Relaxed point defects in GaSc2Cu3O6 (P6322)

Each is one defect in a periodic cell, named by the atoms that it adds and removes. Nearby atoms may have rearranged, and its site needn't be the most stable one. Unless it was free, the lattice is the bulk crystal's, which may come from another functional.

One O vacancy (Cu24Ga8O47Sc16, charge +2), loosely relaxed in r2SCAN:
95
Lattice="10.8665 0 0 5.4333 9.4107 0 0 0 11.368" pbc="T T T"
Cu 3.473 0.122 0.019
Cu 3.701 3.058 0.032
Cu 11.676 4.635 0.01
Cu 6.321 7.759 0.021
Cu 14.41 9.369 0.018
O 6.309 1.645 1.801
O 9.194 3.151 1.832
O 6.297 4.603 1.798
O 11.685 4.588 1.84
O 14.408 6.317 1.809
O 8.983 6.374 1.812
O 11.861 7.827 1.804
O 8.972 9.401 1.847
O 3.704 3.084 1.861
O 6.369 7.891 1.851
O 14.494 9.296 1.852
Sc 8.159 1.561 2.78
Ga 5.478 3.131 2.841
Sc 8.118 4.735 2.831
Sc 13.57 4.699 2.834
Sc 5.418 6.216 2.764
Sc 10.833 6.313 2.829
Ga 13.553 7.801 2.836
Ga 8.122 7.859 2.822
Sc 10.904 9.391 2.783
Ga 10.76 3.294 2.994
Sc 2.88 1.552 3.056
Sc 5.341 9.25 3.06
O 10.089 1.658 3.782
O 7.197 3.126 3.834
O 12.511 3.053 3.777
O 4.558 4.59 3.83
O 12.684 6.314 3.844
O 7.245 6.363 3.829
O 9.857 7.88 3.828
O 12.747 9.33 3.826
O 7.251 9.373 3.846
O 4.68 1.619 3.895
O 9.939 4.728 3.903
O 15.261 7.716 3.894
Cu 1.725 2.983 5.645
Cu 1.806 0.047 5.686
Cu 4.558 1.605 5.716
Cu 10.015 1.592 5.653
Cu 7.234 3.088 5.669
Cu 4.604 4.693 5.664
Cu 9.968 4.793 5.727
Cu 7.196 6.302 5.666
Cu 12.608 6.317 5.677
Cu 4.479 7.733 5.719
Cu 9.943 7.798 5.667
Cu 12.725 9.403 5.664
O 1.837 0.065 7.51
O 7.278 0.071 7.494
O 9.882 1.545 7.486
O 4.43 1.559 7.526
O 1.86 3.046 7.476
O 7.298 3.055 7.496
O 4.568 4.773 7.49
O 10.007 4.781 7.535
O 7.155 6.264 7.497
O 12.58 6.262 7.504
O 4.577 7.765 7.53
O 9.999 7.765 7.498
Ga 2.706 1.557 8.509
Ga 8.152 1.558 8.512
Sc 5.438 3.134 8.502
Sc 10.862 3.12 8.501
Sc 2.716 4.699 8.499
Sc 8.148 4.698 8.53
Ga 5.434 6.267 8.522
Ga 10.863 6.271 8.533
Sc 8.145 7.831 8.516
Sc 13.579 7.841 8.512
Sc 10.859 9.398 8.533
Sc 16.292 9.4 8.576
O 6.424 1.566 9.526
O 9.022 3.046 9.542
O 6.288 4.771 9.527
O 3.703 6.258 9.528
O 9.139 6.271 9.543
O 11.727 7.757 9.535
O 3.556 0.081 9.557
O 8.995 0.07 9.558
O 0.98 1.558 9.552
O 3.58 3.061 9.566
O 11.736 4.76 9.556
O 6.3 7.746 9.562
Cu 1.459 2.215 11.233
Cu 6.378 1.611 11.342
Cu 6.271 4.706 11.341
Cu 14.518 6.331 11.348
Cu 11.834 7.792 11.346
Cu 9.146 3.099 11.365
Cu 9.052 6.314 11.358

One O vacancy (Cu24Ga8O47Sc16, charge +1, atomic moments summing to 0.6 μB), relaxed in r2SCAN:
95
Lattice="10.8665 0 0 5.4333 9.4107 0 0 0 11.368" pbc="T T T"
Cu 9.02 0.006 0.005
Cu 3.476 0.072 0.013
Cu 3.513 3.014 0.016
Cu 6.357 7.803 0.007
Cu 11.914 1.846 0.135
O 6.306 1.644 1.819
O 3.714 3.134 1.836
O 9.161 3.153 1.819
O 6.318 4.62 1.815
O 11.726 4.64 1.824
O 14.438 6.343 1.819
O 9.007 6.358 1.825
O 11.868 7.84 1.818
O 6.415 7.858 1.835
O 9.021 9.346 1.836
O 14.472 9.321 1.834
Sc 8.158 1.57 2.811
Ga 5.462 3.14 2.832
Sc 2.721 4.711 2.844
Sc 5.439 6.24 2.798
Sc 10.858 6.297 2.84
Ga 13.576 7.826 2.835
Ga 8.149 7.851 2.834
Sc 10.899 9.397 2.829
Sc 2.812 1.567 2.889
Ga 10.83 3.22 2.859
Sc 8.149 4.726 2.86
Sc 5.391 9.319 2.932
O 10.081 1.651 3.782
O 7.181 3.129 3.847
O 12.553 3.075 3.783
O 4.576 4.614 3.843
O 7.275 6.366 3.849
O 12.752 9.338 3.846
O 7.269 9.382 3.825
O 4.601 1.638 3.861
O 9.998 4.662 3.871
O 12.716 6.34 3.854
O 15.308 7.801 3.87
O 9.872 7.862 3.853
Cu 10.019 1.618 5.646
Cu 12.593 3.003 5.641
Cu 1.818 0.062 5.668
Cu 4.5 1.615 5.694
Cu 7.217 3.086 5.678
Cu 4.605 4.696 5.675
Cu 10.022 4.718 5.7
Cu 7.198 6.319 5.68
Cu 12.629 6.331 5.683
Cu 4.511 7.779 5.702
Cu 9.944 7.8 5.683
Cu 12.736 9.407 5.679
O 1.834 0.075 7.503
O 7.277 0.073 7.505
O 4.427 1.563 7.517
O 9.882 1.554 7.483
O 1.844 3.046 7.476
O 7.279 3.055 7.505
O 4.568 4.77 7.502
O 10.001 4.779 7.52
O 7.15 6.268 7.506
O 12.58 6.272 7.508
O 4.574 7.768 7.524
O 10 7.766 7.51
Ga 2.691 1.563 8.531
Ga 8.149 1.564 8.507
Sc 5.423 3.129 8.531
Sc 10.867 3.122 8.521
Sc 8.145 4.697 8.523
Sc 13.574 4.696 8.498
Ga 5.428 6.27 8.526
Ga 10.861 6.268 8.534
Sc 8.142 7.838 8.513
Sc 13.581 7.841 8.52
Sc 10.853 9.407 8.535
Sc 10.865 0.005 8.566
O 3.553 0.077 9.55
O 9.002 0.079 9.546
O 6.422 1.564 9.538
O 9.014 3.046 9.534
O 3.551 3.053 9.547
O 6.288 4.775 9.536
O 11.733 4.761 9.539
O 3.7 6.26 9.533
O 9.134 6.269 9.541
O 11.725 7.761 9.539
O 0.977 1.574 9.586
O 6.296 7.761 9.55
Cu 6.389 1.599 11.36
Cu 9.154 3.053 11.357
Cu 11.736 4.596 11.361
Cu 6.308 4.722 11.357
Cu 9.057 6.316 11.364
Cu 14.515 6.336 11.356
Cu 11.824 7.798 11.358

One Cu vacancy (Cu23Ga8O48Sc16, charge -1), loosely relaxed in r2SCAN:
95
Lattice="10.8665 0 0 5.4333 9.4107 0 0 0 11.368" pbc="T T T"
Cu 8.992 0.002 0.001
Cu 6.448 1.685 0
Cu 9.076 3.09 -0.001
Cu 11.725 4.7 0.002
Cu 9.09 6.223 0.011
Cu 6.278 7.75 0.014
O 11.707 1.645 1.81
O 6.303 1.654 1.82
O 3.714 3.15 1.812
O 9.137 3.133 1.832
O 6.299 4.632 1.829
O 11.734 4.622 1.831
O 9.02 6.332 1.831
O 14.443 6.343 1.831
O 6.412 7.839 1.831
O 11.87 7.822 1.82
O 14.437 9.335 1.829
O 9.015 9.327 1.857
Sc 10.867 0.003 2.84
Sc 2.733 1.518 2.758
Ga 5.432 3.137 2.838
Ga 10.871 3.126 2.844
Sc 8.153 4.709 2.846
Sc 5.436 6.275 2.844
Sc 10.868 6.271 2.85
Ga 13.575 7.84 2.845
Ga 8.173 7.869 2.818
Sc 10.819 9.399 2.772
Sc 8.136 1.558 2.856
Sc 2.717 4.686 2.855
O 4.573 1.651 3.832
O 9.996 1.641 3.861
O 7.156 3.142 3.857
O 12.595 3.115 3.851
O 4.577 4.629 3.86
O 10.01 4.617 3.858
O 12.728 6.337 3.861
O 7.298 6.365 3.853
O 9.898 7.815 3.878
O 15.3 7.842 3.854
O 7.257 9.338 3.862
O 12.706 9.326 3.855
Cu 7.281 -0.001 5.684
Cu 4.518 1.643 5.662
Cu 9.929 1.611 5.687
Cu 1.79 3.058 5.681
Cu 7.213 3.091 5.681
Cu 4.595 4.705 5.684
Cu 10.028 4.704 5.683
Cu 7.221 6.349 5.685
Cu 12.646 6.319 5.684
Cu 9.953 7.766 5.703
Cu 15.363 7.798 5.68
Cu 7.26 9.409 5.685
O 1.823 0.069 7.508
O 7.272 0.083 7.513
O 4.466 1.596 7.489
O 9.868 1.567 7.513
O 1.866 3.043 7.512
O 7.296 3.072 7.505
O 4.576 4.79 7.509
O 10.01 4.78 7.507
O 7.162 6.295 7.515
O 12.59 6.269 7.508
O 4.563 7.768 7.505
O 10.008 7.757 7.532
Ga 2.741 1.54 8.55
Ga 8.143 1.57 8.521
Sc 5.438 3.138 8.518
Sc 10.871 3.136 8.522
Sc 2.718 4.701 8.519
Sc 8.15 4.723 8.511
Ga 5.438 6.283 8.522
Ga 10.866 6.273 8.53
Sc 13.572 7.852 8.511
Sc 5.431 9.405 8.528
Sc 5.384 0.009 8.595
Sc 8.17 7.89 8.609
O 3.582 0.083 9.511
O 9.003 0.076 9.54
O 0.979 1.57 9.535
O 6.437 1.586 9.545
O 3.589 3.079 9.535
O 9.012 3.068 9.535
O 6.301 4.788 9.537
O 11.733 4.778 9.539
O 3.705 6.275 9.535
O 11.739 7.757 9.546
O 9.147 6.258 9.555
O 6.276 7.764 9.557
Cu 11.708 1.656 11.352
Cu 3.661 3.189 11.355
Cu 6.29 4.712 11.366
Cu 3.646 6.315 11.367
Cu 11.881 7.726 11.366

One Sc vacancy (Cu24Ga8O48Sc15, charge -3), relaxed in r2SCAN:
95
Lattice="10.8665 0 0 5.4333 9.4107 0 0 0 11.368" pbc="T T T"
Cu 1.029 1.564 0.015
Cu 8.986 3.035 0.016
Cu 3.662 3.077 0.011
Cu 11.72 4.811 0.017
Cu 9.085 6.336 0.009
Cu 14.419 9.401 0.01
O 6.292 1.642 1.826
O 11.726 1.645 1.838
O 3.714 3.138 1.842
O 9.143 3.136 1.839
O 6.295 4.632 1.824
O 11.729 4.628 1.84
O 14.448 6.348 1.823
O 9.007 6.353 1.839
O 6.423 7.839 1.822
O 11.858 7.843 1.829
O 9.014 9.333 1.828
O 14.443 9.328 1.841
Sc 0.002 0 2.839
Sc 5.434 -0.001 2.84
Sc 2.712 1.566 2.84
Sc 8.15 1.568 2.839
Ga 5.434 3.138 2.84
Ga 10.866 3.136 2.84
Sc 8.152 4.704 2.839
Sc 13.582 4.706 2.84
Sc 5.432 6.273 2.84
Sc 10.866 6.269 2.84
Ga 8.147 7.84 2.84
Ga 13.585 7.84 2.841
O 10.005 1.642 3.838
O 7.152 3.137 3.839
O 12.59 3.136 3.838
O 10.004 4.627 3.84
O 12.726 6.352 3.84
O 7.29 9.326 3.842
O 4.572 1.641 3.851
O 4.572 4.631 3.857
O 7.285 6.346 3.856
O 9.874 7.843 3.851
O 15.31 7.84 3.856
O 12.719 9.332 3.853
Cu 7.318 0.001 5.691
Cu 4.487 1.627 5.689
Cu 9.841 1.559 5.661
Cu 1.879 3.032 5.661
Cu 7.203 3.079 5.669
Cu 4.573 4.713 5.697
Cu 10.019 4.811 5.663
Cu 7.217 6.3 5.696
Cu 12.647 6.337 5.67
Cu 4.516 7.803 5.696
Cu 9.931 7.774 5.688
Cu 7.315 9.403 5.672
O 9.737 1.421 7.435
O 2.055 3.012 7.435
O 9.949 4.972 7.438
O 1.869 0.047 7.482
O 7.267 0.047 7.511
O 4.476 1.559 7.51
O 7.262 3.06 7.479
O 4.552 4.791 7.515
O 7.159 6.247 7.515
O 12.609 6.296 7.481
O 4.594 7.776 7.515
O 9.996 7.795 7.508
Sc 10.866 0.173 8.522
Ga 2.695 1.581 8.525
Ga 8.177 1.58 8.523
Sc 5.436 3.166 8.523
Sc 8.302 4.615 8.524
Sc 13.433 4.615 8.523
Ga 10.869 6.243 8.525
Ga 5.435 6.271 8.524
Sc 8.128 7.824 8.524
Sc 13.612 7.825 8.525
Sc 10.868 9.406 8.523
O 3.603 0.048 9.538
O 6.394 1.559 9.536
O 6.319 4.79 9.533
O 3.712 6.246 9.532
O 6.277 7.777 9.531
O 11.741 7.796 9.539
O 9 0.049 9.569
O 1.133 1.418 9.609
O 8.819 3.012 9.609
O 3.611 3.061 9.568
O 11.789 4.971 9.611
O 9.128 6.294 9.567
Cu 6.35 7.801 11.349
Cu 3.553 0.003 11.357
Cu 6.378 1.627 11.356
Cu 6.301 4.712 11.351
Cu 3.653 6.305 11.35
Cu 11.804 7.776 11.358

One interstitial O atom (Cu24Ga8O49Sc16, charge -2), relaxed in r2SCAN:
97
Lattice="10.8665 0 0 5.4333 9.4107 0 0 0 11.368" pbc="T T T"
Cu 3.524 0.001 0.007
Cu 6.454 1.559 0.018
Cu 1.088 1.879 0.003
Cu 3.564 3.033 0.017
Cu 9.104 3.046 0.007
Cu 6.276 4.806 0.019
Cu 3.673 6.358 0.005
Cu 6.519 7.527 0.005
O 5.434 9.406 0.005
Cu 14.127 9.409 0.003
O 6.334 1.666 1.85
O 3.712 3.088 1.849
O 9.145 3.083 1.843
O 11.705 4.65 1.835
O 9.045 6.359 1.831
O 14.489 6.375 1.841
O 11.852 7.805 1.833
O 8.967 9.357 1.843
O 11.842 1.8 1.856
O 6.256 4.648 1.851
O 6.506 7.664 1.86
O 14.253 9.352 1.857
Sc 0 0 2.154
Sc 5.43 0.008 2.73
Sc 2.733 4.7 2.729
Sc 8.145 4.696 2.729
Ga 5.434 3.134 2.838
Ga 10.872 3.13 2.906
Sc 10.863 6.271 2.875
Ga 8.146 7.838 2.905
Ga 13.585 7.845 2.904
Sc 2.686 1.548 3.011
Sc 8.181 1.547 3.011
Sc 5.434 6.305 3.012
O 10.071 1.587 3.838
O 15.322 7.923 3.836
O 7.213 9.302 3.84
O 4.608 1.624 3.873
O 7.155 3.174 3.871
O 12.617 3.221 3.888
O 4.541 4.603 3.875
O 9.975 4.618 3.86
O 7.351 6.281 3.889
O 12.743 6.323 3.856
O 9.884 7.87 3.859
O 12.635 9.309 3.888
Cu 10.047 1.421 5.691
Cu 4.564 1.602 5.698
Cu 7.196 3.144 5.696
Cu 1.847 3.196 5.689
Cu 4.543 4.653 5.7
Cu 9.976 4.752 5.681
Cu 7.28 6.209 5.69
Cu 12.63 6.257 5.678
Cu 9.996 7.803 5.681
Cu 4.612 7.987 5.69
Cu 7.079 9.405 5.693
Cu 12.608 9.408 5.688
O 1.766 0.102 7.547
O 7.199 0.095 7.49
O 4.45 1.535 7.52
O 9.895 1.477 7.547
O 1.919 3.124 7.49
O 7.313 3.081 7.517
O 4.54 4.787 7.521
O 9.971 4.803 7.506
O 7.183 6.183 7.491
O 12.588 6.231 7.503
O 4.64 7.826 7.545
O 10.042 7.781 7.505
Sc 10.869 3.105 8.368
Sc 8.122 7.856 8.368
Sc 13.611 7.856 8.366
Ga 2.714 1.568 8.475
Ga 8.15 1.562 8.474
Sc 5.437 3.135 8.498
Ga 5.437 6.274 8.476
Ga 10.869 6.272 8.541
Sc 8.161 4.701 8.652
Sc 13.574 4.714 8.652
Sc 10.861 9.396 8.653
Sc 5.433 9.405 9.188
O 3.532 0.051 9.538
O 8.82 0.054 9.517
O 6.419 1.598 9.546
O 1.071 1.741 9.518
O 3.614 3.049 9.545
O 9.057 3.029 9.538
O 6.268 4.755 9.547
O 11.689 4.759 9.533
O 3.712 6.323 9.536
O 9.146 6.316 9.527
O 6.41 7.606 9.519
O 11.768 7.74 9.531
Cu 11.72 4.601 11.364
Cu 8.998 6.378 11.359
Cu 11.888 7.843 11.362

One interstitial O atom (Cu24Ga8O49Sc16, charge -1, atomic moments summing to 1 μB), relaxed in r2SCAN:
97
Lattice="10.8665 0 0 5.4333 9.4107 0 0 0 11.368" pbc="T T T"
O 0.072 0.091 0.009
Cu 6.448 1.587 0.013
Cu 1.05 1.803 0.006
Cu 3.606 3.023 0.018
Cu 9.094 3.055 0.002
Cu 6.26 4.788 0.016
Cu 14.536 6.362 0.004
Cu 6.425 7.6 0.012
Cu 8.968 9.407 0.009
Cu 14.238 9.373 0.004
O 6.335 1.662 1.839
O 3.707 3.082 1.843
O 9.146 3.083 1.836
O 6.254 4.647 1.846
O 11.702 4.647 1.824
O 9.039 6.363 1.829
O 14.484 6.37 1.84
O 11.855 7.804 1.831
O 8.963 9.357 1.844
O 11.842 1.789 1.857
O 6.477 7.685 1.864
O 14.292 9.342 1.857
Sc 0.008 0.005 2.345
Sc 5.431 0.003 2.732
Sc 2.727 4.704 2.738
Sc 8.144 4.694 2.735
Ga 5.437 3.132 2.84
Ga 10.868 3.136 2.896
Sc 10.864 6.273 2.889
Ga 8.142 7.838 2.894
Ga 13.585 7.842 2.896
Sc 8.17 1.549 2.992
Sc 2.701 1.551 3.018
Sc 5.43 6.293 3.004
O 10.076 1.572 3.83
O 15.33 7.929 3.839
O 7.194 9.307 3.841
O 4.614 1.622 3.872
O 7.157 3.17 3.869
O 12.61 3.214 3.882
O 4.535 4.595 3.871
O 9.975 4.616 3.857
O 7.345 6.289 3.882
O 12.744 6.323 3.858
O 9.878 7.871 3.857
O 12.644 9.31 3.881
Cu 7.19 -0.001 5.687
Cu 10.042 1.428 5.685
Cu 4.565 1.595 5.699
Cu 7.205 3.136 5.696
Cu 1.838 3.183 5.686
Cu 4.538 4.654 5.697
Cu 9.973 4.748 5.68
Cu 7.272 6.225 5.688
Cu 12.633 6.255 5.681
Cu 9.986 7.809 5.681
Cu 4.603 7.968 5.69
Cu 7.086 9.405 5.697
O 7.21 0.095 7.494
O 4.447 1.534 7.523
O 9.903 1.472 7.541
O 1.915 3.113 7.491
O 7.314 3.075 7.52
O 4.541 4.785 7.52
O 9.969 4.807 7.505
O 7.176 6.194 7.494
O 12.585 6.226 7.507
O 4.637 7.828 7.541
O 10.036 7.781 7.507
O 1.758 0.098 7.552
Sc 10.865 3.119 8.362
Sc 8.127 7.847 8.385
Sc 13.604 7.852 8.378
Ga 2.716 1.568 8.482
Ga 8.153 1.558 8.485
Sc 5.438 3.134 8.492
Ga 5.434 6.274 8.482
Ga 10.865 6.273 8.538
Sc 8.156 4.702 8.64
Sc 13.577 4.709 8.636
Sc 10.862 9.394 8.642
Sc 0.002 0.004 9.031
O 8.856 0.044 9.52
O 3.532 0.051 9.541
O 6.425 1.595 9.548
O 1.061 1.736 9.522
O 9.059 3.03 9.535
O 6.267 4.757 9.548
O 11.688 4.753 9.536
O 3.709 6.315 9.536
O 9.139 6.314 9.535
O 6.381 7.632 9.525
O 11.767 7.738 9.534
O 3.609 3.043 9.556
Cu 11.702 4.644 11.362
Cu 9.024 6.374 11.363
Cu 11.891 7.817 11.363

One interstitial Sc atom (Cu24Ga8O48Sc17, charge +3), loosely relaxed in r2SCAN:
97
Lattice="10.8665 0 0 5.4333 9.4107 0 0 0 11.368" pbc="T T T"
Cu 8.967 0 0.019
Cu 6.383 1.608 0.02
Cu 11.407 2.381 0.027
Cu 3.657 3.112 0.038
Cu 9.052 3.128 0.034
Cu 6.26 4.676 0
Cu 11.689 4.783 0.039
Cu 3.655 6.306 0.001
Cu 9.075 6.305 0.018
Cu 11.852 7.788 0.022
Cu 9.969 9.352 0.008
Sc 1.916 0.123 0.196
O 1.059 1.402 1.624
O 6.492 7.985 1.669
O 8.94 9.401 1.68
O 6.316 1.668 1.841
O 6.306 4.641 1.819
O 9.022 6.388 1.843
O 14.437 6.36 1.821
O 11.87 7.861 1.843
O 14.471 9.366 1.847
O 3.702 3.139 1.866
O 9.173 3.17 1.859
O 11.712 4.647 1.864
Sc 5.427 6.28 2.822
Sc 5.471 0.032 2.876
Sc 10.869 0.026 2.914
Sc 8.159 1.589 2.877
Ga 5.443 3.154 2.86
Sc 8.137 4.743 2.875
Sc 13.59 4.734 2.872
Sc 10.871 6.32 2.903
Ga 8.17 7.853 2.872
Ga 13.6 7.864 2.853
Sc 2.736 1.606 2.971
Ga 10.82 3.258 2.955
O 4.587 4.665 3.85
O 7.255 6.405 3.832
O 15.342 7.848 3.843
O 4.592 1.644 3.894
O 10.072 1.693 3.851
O 12.543 3.136 3.87
O 7.164 3.162 3.869
O 9.97 4.707 3.918
O 12.736 6.378 3.875
O 9.869 7.914 3.859
O 7.312 9.326 3.874
O 12.732 9.356 3.875
Cu 1.901 0.002 5.726
Cu 4.472 1.551 5.734
Cu 10.003 1.665 5.711
Cu 12.57 3.007 5.729
Cu 7.211 3.072 5.7
Cu 4.589 4.722 5.681
Cu 10.009 4.696 5.746
Cu 12.642 6.342 5.706
Cu 7.168 6.358 5.674
Cu 4.534 7.766 5.677
Cu 9.921 7.861 5.707
Cu 12.692 9.405 5.709
O 7.251 0.054 7.54
O 9.886 1.563 7.549
O 7.27 3.023 7.527
O 4.544 4.741 7.507
O 12.562 6.249 7.531
O 7.131 6.253 7.508
O 4.564 7.741 7.51
O 9.986 7.762 7.542
O 1.851 0.069 7.573
O 4.396 1.502 7.578
O 1.8 2.992 7.581
O 10.008 4.733 7.568
Ga 8.136 1.544 8.541
Sc 5.412 3.109 8.522
Sc 8.128 4.675 8.515
Sc 13.562 4.679 8.515
Ga 5.404 6.236 8.503
Sc 8.133 7.797 8.512
Sc 13.572 7.813 8.522
Sc 10.86 9.382 8.547
Sc 16.266 9.373 8.512
Ga 2.696 1.541 8.598
Sc 10.841 3.12 8.6
Ga 10.845 6.254 8.552
O 6.27 4.756 9.548
O 3.699 6.243 9.548
O 8.994 0.05 9.56
O 6.405 1.549 9.571
O 3.558 3.038 9.584
O 8.969 3.044 9.585
O 11.727 4.779 9.589
O 9.116 6.245 9.563
O 11.726 7.74 9.575
O 6.288 7.752 9.573
O 3.439 0.009 9.776
O 1.013 1.408 9.777
Cu 6.135 7.213 11.345

One interstitial Sc atom (Cu24Ga8O48Sc17, charge +2, atomic moments summing to 0.7 μB), loosely relaxed in r2SCAN:
97
Lattice="10.8665 0 0 5.4333 9.4107 0 0 0 11.368" pbc="T T T"
Cu 8.958 0.006 0.024
Cu 6.394 1.602 0.028
Cu 11.339 2.39 0.045
Cu 3.69 3.057 0.04
Cu 9.005 3.098 0.037
Cu 11.682 4.797 0.04
Cu 9.107 6.327 0.017
Cu 11.83 7.801 0.025
Cu 9.985 9.4 0.008
Sc 1.922 0.169 0.178
O 1.043 1.436 1.641
O 6.471 7.969 1.683
O 8.864 9.401 1.684
O 6.306 4.652 1.817
O 9.046 6.395 1.846
O 14.452 6.361 1.813
O 6.378 1.736 1.866
O 3.716 3.115 1.872
O 9.171 3.149 1.861
O 11.706 4.654 1.867
O 11.912 7.786 1.863
O 14.458 9.378 1.858
Sc 5.465 0.03 2.672
Sc 2.731 4.729 2.83
Sc 8.153 4.744 2.833
Sc 5.435 6.287 2.813
Sc 10.864 0.028 2.891
Sc 8.152 1.588 2.948
Ga 5.453 3.154 2.885
Ga 10.834 3.242 2.934
Ga 8.175 7.86 2.875
Ga 13.602 7.86 2.869
Sc 2.747 1.594 3.007
Sc 10.879 6.328 2.957
O 4.585 4.664 3.842
O 7.27 6.4 3.823
O 15.343 7.851 3.842
O 9.883 7.956 3.846
O 4.618 1.609 3.885
O 10.088 1.69 3.863
O 12.554 3.144 3.87
O 7.177 3.205 3.884
O 9.973 4.686 3.918
O 12.767 6.345 3.885
O 7.289 9.323 3.882
O 12.693 9.342 3.865
Cu 1.875 0.01 5.726
Cu 4.51 1.472 5.737
Cu 10.031 1.672 5.718
Cu 12.565 3.013 5.73
Cu 7.23 3.125 5.7
Cu 4.587 4.736 5.671
Cu 10.008 4.667 5.747
Cu 7.171 6.341 5.663
Cu 12.666 6.3 5.701
Cu 4.541 7.762 5.672
Cu 9.954 7.938 5.707
Cu 12.606 9.395 5.709
O 7.29 3.046 7.513
O 4.536 4.742 7.498
O 7.134 6.247 7.497
O 12.569 6.215 7.515
O 4.566 7.741 7.501
O 1.828 0.073 7.568
O 7.216 0.06 7.55
O 4.406 1.455 7.597
O 9.886 1.561 7.554
O 1.801 2.986 7.583
O 10.006 4.731 7.571
O 9.999 7.796 7.555
Ga 8.132 1.544 8.527
Sc 5.417 3.096 8.486
Sc 2.697 4.671 8.539
Sc 8.126 4.681 8.537
Ga 5.401 6.229 8.5
Ga 10.849 6.254 8.531
Sc 8.13 7.799 8.486
Sc 13.556 7.815 8.482
Sc 16.255 9.367 8.53
Ga 2.693 1.534 8.59
Sc 10.845 3.114 8.627
Sc 10.862 9.38 8.731
O 6.259 4.751 9.538
O 3.694 6.247 9.536
O 8.984 0.039 9.559
O 6.448 1.617 9.557
O 3.571 3.024 9.581
O 8.968 3.045 9.582
O 11.727 4.773 9.587
O 9.119 6.26 9.557
O 6.274 7.728 9.554
O 11.769 7.675 9.559
O 3.343 0.006 9.799
O 0.985 1.42 9.789
Cu 6.118 7.266 11.338
Cu 6.263 4.677 11.362
Cu 14.51 6.329 11.358

One interstitial Ga atom (Cu24Ga9O48Sc16, charge +3), loosely relaxed in r2SCAN:
97
Lattice="10.8665 0 0 5.4333 9.4107 0 0 0 11.368" pbc="T T T"
Cu 9.031 0.003 0.039
Cu 3.636 3.065 0.04
Cu 6.246 4.767 0.004
Cu 3.723 6.32 0.003
Cu 9.081 6.332 0.016
Ga 1.788 0.026 0.746
O 0.951 1.491 1.826
O 6.283 1.63 1.809
O 9.185 3.138 1.815
O 6.286 4.641 1.82
O 11.711 4.591 1.817
O 8.989 6.382 1.842
O 14.458 6.35 1.819
O 6.445 7.95 1.814
O 11.85 7.859 1.811
O 8.908 9.373 1.805
O 3.681 3.072 1.874
O 14.521 9.324 1.87
Sc 8.146 1.574 2.793
Ga 5.44 3.133 2.832
Sc 8.148 4.698 2.842
Sc 13.578 4.714 2.809
Sc 10.873 6.273 2.831
Ga 13.582 7.837 2.83
Ga 10.832 3.194 2.905
Sc 5.409 6.232 2.884
Sc 10.912 9.409 2.878
Ga 8.185 7.778 2.989
Sc 2.755 1.623 3.129
Sc 16.229 9.406 3.138
O 7.163 3.131 3.834
O 4.555 4.615 3.849
O 12.715 6.348 3.837
O 12.74 9.344 3.841
O 4.637 1.626 3.897
O 9.998 1.707 3.877
O 12.537 3.17 3.878
O 9.981 4.674 3.866
O 7.257 6.335 3.867
O 15.287 7.778 3.899
O 9.9 7.861 3.86
O 7.315 9.289 3.918
Cu 7.325 0.007 5.676
Cu 4.531 1.622 5.719
Cu 9.912 1.662 5.709
Cu 7.216 3.079 5.678
Cu 12.619 3.1 5.71
Cu 4.58 4.705 5.684
Cu 10 4.751 5.695
Cu 7.182 6.299 5.701
Cu 12.64 6.334 5.681
Cu 4.473 7.742 5.723
Cu 9.968 7.792 5.692
Cu 7.334 9.407 5.751
O 7.323 0.074 7.502
O 4.427 1.586 7.532
O 9.867 1.56 7.524
O 1.863 3.062 7.526
O 7.283 3.059 7.513
O 4.562 4.773 7.511
O 9.987 4.807 7.515
O 7.148 6.277 7.521
O 12.589 6.28 7.516
O 4.569 7.771 7.537
O 9.997 7.754 7.509
O 1.857 0.093 7.571
Sc 5.455 0 8.437
Sc 10.849 0.006 8.532
Ga 8.148 1.57 8.545
Sc 5.434 3.14 8.538
Sc 10.854 3.159 8.465
Sc 8.138 4.705 8.527
Sc 13.577 4.71 8.53
Ga 5.419 6.26 8.505
Ga 10.866 6.279 8.54
Sc 8.158 7.832 8.519
Sc 13.58 7.843 8.546
Ga 2.72 1.586 8.563
O 3.627 0.069 9.543
O 6.416 1.55 9.541
O 9.018 3.068 9.546
O 11.717 4.778 9.55
O 11.714 7.786 9.546
O 9.014 0.078 9.582
O 0.965 1.61 9.558
O 3.574 3.064 9.583
O 6.285 4.79 9.558
O 3.713 6.268 9.557
O 9.136 6.278 9.565
O 6.284 7.739 9.551
Cu 3.996 0 11.328
Cu 11.632 1.949 11.345
Cu 6.2 7.479 11.347
Cu 6.303 1.52 11.355
Cu 9.167 3.098 11.356
Cu 11.66 4.642 11.359
Cu 11.73 7.888 11.36
